Relaxed surfaces of MnRu4Sr10O20 (I4/m)

Miller indices refer to the conventional cell with roughly a = 8.7 Å, c = 12.6 Å. A slab's termination, or an adsorbate's site, needn't be the most stable one. Unless it was free, the lattice is the bulk crystal's, which may come from another functional.

A (001) slab (2 Mn, 40 O, 8 Ru and 20 Sr atoms, net moment 25.9 μB), relaxed in r2SCAN:
70
Lattice="8.7572 0 0 0 8.7572 0 0 0 25.7166" pbc="T T F"
O 5.278 1.752 7.719
O 1.752 3.479 7.719
O 7.005 5.278 7.719
O 3.479 7.005 7.719
O 0 0 7.826
Sr 4.379 4.379 7.948
Sr 2.58 0.866 7.97
Sr 7.892 2.58 7.97
Sr 0.866 6.178 7.97
Sr 6.178 7.892 7.97
Mn 0 0 9.74
O 4.379 0 9.712
O 6.985 0.876 9.73
Ru 5.254 1.74 9.708
O 0.876 1.773 9.73
O 3.492 2.632 9.698
Ru 1.74 3.503 9.708
O 6.125 3.492 9.698
O 0 4.379 9.712
O 2.632 5.265 9.698
Ru 7.017 5.254 9.708
O 5.265 6.125 9.698
Ru 3.503 7.017 9.708
O 7.881 6.985 9.73
O 1.773 7.881 9.73
Sr 2.605 0.874 11.536
Sr 7.883 2.605 11.536
Sr 0.874 6.152 11.536
Sr 6.152 7.883 11.536
Sr 4.379 4.379 11.559
O 0 0 11.686
O 5.246 1.773 11.743
O 1.773 3.512 11.743
O 6.984 5.246 11.743
O 3.512 6.984 11.743
O 2.606 0.867 13.974
O 7.89 2.606 13.974
O 4.379 4.379 14.03
O 0.867 6.152 13.974
O 6.152 7.89 13.974
Sr 0 0 14.157
Sr 5.253 1.773 14.18
Sr 1.773 3.504 14.18
Sr 6.984 5.253 14.18
Sr 3.504 6.984 14.18
O 4.379 0 16.005
Ru 2.638 0.875 16.008
O 7.011 0.887 16.019
O 0.887 1.746 16.019
O 3.503 2.606 15.987
Ru 7.882 2.638 16.008
O 6.151 3.503 15.987
O 0 4.379 16.005
Mn 4.379 4.379 15.977
O 2.606 5.254 15.987
Ru 0.875 6.119 16.008
O 5.254 6.151 15.987
O 7.871 7.011 16.019
O 1.746 7.871 16.019
Ru 6.119 7.882 16.008
Sr 5.244 1.799 17.746
Sr 1.799 3.513 17.746
Sr 6.958 5.244 17.746
Sr 3.513 6.958 17.746
Sr 0 0 17.768
O 4.379 4.379 17.891
O 2.626 0.899 17.998
O 7.858 2.626 17.998
O 0.899 6.131 17.998
O 6.131 7.858 17.998
